Computed properties of TcAuF6 (R-3)

This crystal was built from ReAgF6 (R-3; itself a constructed crystal) by replacing Re by Tc, then replacing Ag by Au.

How was it computed?
The geometry is from r2SCAN (VASP, 520 eV cutoff) under symmetry constraints. Values from PBEsol (Quantum ESPRESSO) and the machine-learned potential PET-MAD-S 1.6 follow a separate relaxation.

Computing times, on virtual CPUs of a shared Intel Xeon server
Method | k-points | One run
r2SCAN (VASP) | 9×9×9 | not given
PBEsol (Quantum ESPRESSO) | 9×9×9 | 2.9 min on 8 CPUs
SCAN+rVV10 (VASP) | 9×9×9 | not given
PET-MAD-S 1.6 | n/a | under 1 s on 1 CPU
One run is the wall time to compute the 8-atom cell from scratch, at fixed geometry with those k-points, plus any analysis of its bands, orbitals and charges, which differs between methods.

A machine-learned potential finds that this structure, once disturbed, distorts and gains at least 16 meV per atom. The density of states is a broadened average over interpolated bands, and can be 20% or more from the value at the Fermi level itself. A review of the runs doubts the density of states, as the average over energy may be far from the value at the Fermi level itself, and can even change the other way.

Where are the atoms?
{"space_group": "R-3 (No. 148, hexagonal axes)", "abc_angstrom": [5.118, 5.118, 14.984], "angles": [90, 90, 120], "sites": [["F", "18f", 0.0184, 0.3843, 0.0926], ["Au", "3a", 0, 0, 0], ["Tc", "3b", 0, 0, 0.5]]}

What does the calculation predict?
Property | r2SCAN | PBEsol | PET-MAD-S 1.6
Formation energy (eV/atom) | −1.724 | −1.538 | −1.735
Volume per atom (Å³) | 14.16 | 14.54 | 14.40
Density of states at E_F (states/eV per atom) | 1.45 | 1.43 | n/a

It has no band gap in r2SCAN, and the states at the Fermi level are mainly Tc d and F p. The hybrid HSE06 in the program VASP has no result, as it failed a test of convergence. PBEsol+DMFT in the program w2dynamics has no result, as its moments came out too far above those with which the cell was relaxed.

What is known of its stability?
At 0 K, PET-MAD-S 1.6 finds it unstable against strain.